Relaxed structures: In0.5625Al0.4375P/GaAs0.375P0.5625Sb0.0625 on Al0.0625Ga0.9375As(001)

Each layer is strained to the substrate's lattice, and an alloy is one quasirandom cell.

Bulk GaAs0.375P0.5625Sb0.0625, strained in its (001) plane (6 As, 16 Ga, 9 P and 1 Sb atoms), relaxed in r2SCAN+rVV10:
32
Lattice="7.9931 0 0 0 7.9931 0 0 0 10.9374" pbc="T T T"
Ga 4 0.02 0.579
Ga 4.045 3.973 0.624
Ga 7.937 3.997 0.726
Ga 7.992 7.991 0.682
As 2.038 0.024 2.038
As 5.958 0.019 2.041
As 2.032 3.975 2.037
P 5.953 3.973 2.037
Ga 5.861 5.939 3.346
Ga 2.148 5.994 3.393
Ga 2.009 2.003 3.503
Ga 5.979 2.05 3.457
P 4.009 2.012 4.809
P 7.976 2.019 4.816
P 4.019 5.98 4.811
Sb 7.986 5.986 4.802
Ga 4.047 0.007 6.111
Ga 7.936 0.13 6.233
Ga 4.001 3.987 6.156
Ga 7.992 3.878 6.279
As 2.029 0.02 7.53
P 5.956 0.024 7.533
P 2.033 3.972 7.531
P 5.962 3.974 7.532
Ga 5.947 5.992 8.833
Ga 2.066 2.048 8.906
Ga 5.927 2.001 8.861
Ga 2.045 5.941 8.875
P 4.011 2.012 10.23
As 7.979 2.012 10.231
P 4.01 5.979 10.228
As 7.979 5.979 10.227

A superlattice of the two layers (11 Al, 9 As, 24 Ga, 13 In, 37 P and 2 Sb atoms), relaxed in r2SCAN:
96
Lattice="7.9931 0 0 0 7.9931 0 0 0 33.6142" pbc="T T T"
Al 4.014 3.997 0.718
In 4.024 7.98 0.748
In 7.97 3.894 0.83
In 7.954 0.11 0.874
P 2.121 4.066 2.146
P 5.865 3.972 2.231
P 2.025 7.926 2.304
P 5.954 0.027 2.407
Al 2.013 5.944 3.584
Al 5.975 5.943 3.592
In 2.05 2.053 3.683
Al 5.951 2.055 3.65
P 3.996 5.888 4.921
P 7.989 5.879 4.888
P 7.879 2.109 5.024
P 4.124 2.099 5.112
Al 4.028 4.048 6.418
Al 7.959 4.035 6.39
In 4.032 7.937 6.416
In 7.95 7.953 6.394
P 1.994 4.011 7.657
P 5.998 4.124 7.776
P 1.999 0.004 7.869
P 5.987 7.889 7.99
In 2.022 2.071 9.296
In 5.977 2.067 9.298
In 2.019 5.939 9.304
Al 5.982 5.944 9.301
P 7.886 5.964 10.667
P 0.004 2.018 10.791
P 4.113 5.869 10.758
P 3.999 2.119 10.881
In 7.957 7.945 12.223
In 4.031 7.954 12.223
Al 4.034 4.035 12.262
In 7.956 4.037 12.273
P 2.099 4.13 13.628
P 1.995 7.868 13.708
P 5.895 4.008 13.755
P 5.997 7.985 13.819
In 1.998 2.025 15.037
Al 5.99 2.012 15.07
Al 2.017 5.972 15.101
Al 5.977 5.983 15.101
P 4.09 2.003 16.446
P 4.003 5.988 16.444
P 7.987 5.968 16.41
P 7.897 2.019 16.473
Ga 4.016 0.021 17.729
Ga 7.975 7.977 17.741
Ga 4.051 3.974 17.759
Ga 7.936 4.008 17.797
As 2.016 0.029 19.127
As 2.019 3.968 19.134
P 5.971 3.983 19.15
As 5.98 0.007 19.165
Ga 5.873 5.935 20.471
Ga 2.138 5.995 20.482
Ga 1.998 2.001 20.602
Ga 5.993 2.052 20.56
P 4.009 2.011 21.902
P 7.979 2.02 21.929
Sb 0.002 5.985 21.919
P 4.011 5.979 21.908
Ga 4.044 0.007 23.213
Ga 7.938 0.132 23.342
Ga 3.999 3.985 23.259
Ga 0.002 3.877 23.39
As 2.03 0.022 24.638
P 5.957 0.023 24.635
P 2.033 3.969 24.641
P 5.964 3.974 24.637
Ga 5.95 5.993 25.938
Ga 2.063 2.047 26.015
Ga 5.931 1.999 25.966
Ga 2.045 5.941 25.981
P 4.012 2.011 27.327
As 7.98 2.003 27.347
P 4.011 5.977 27.326
As 7.98 5.985 27.344
Ga 3.997 0.021 28.606
Ga 4.045 3.969 28.658
Ga 7.935 3.994 28.771
Ga 0 7.989 28.757
As 2.065 0.021 30.097
As 5.93 0.023 30.085
As 2.038 3.971 30.071
P 5.945 3.965 30.075
Ga 5.833 5.936 31.374
Ga 2.172 5.978 31.443
Ga 5.957 2.049 31.513
Ga 2.031 2.012 31.554
P 7.981 1.993 32.802
Sb 7.973 6.01 32.777
P 4.005 2.086 32.912
P 4.03 5.895 32.886
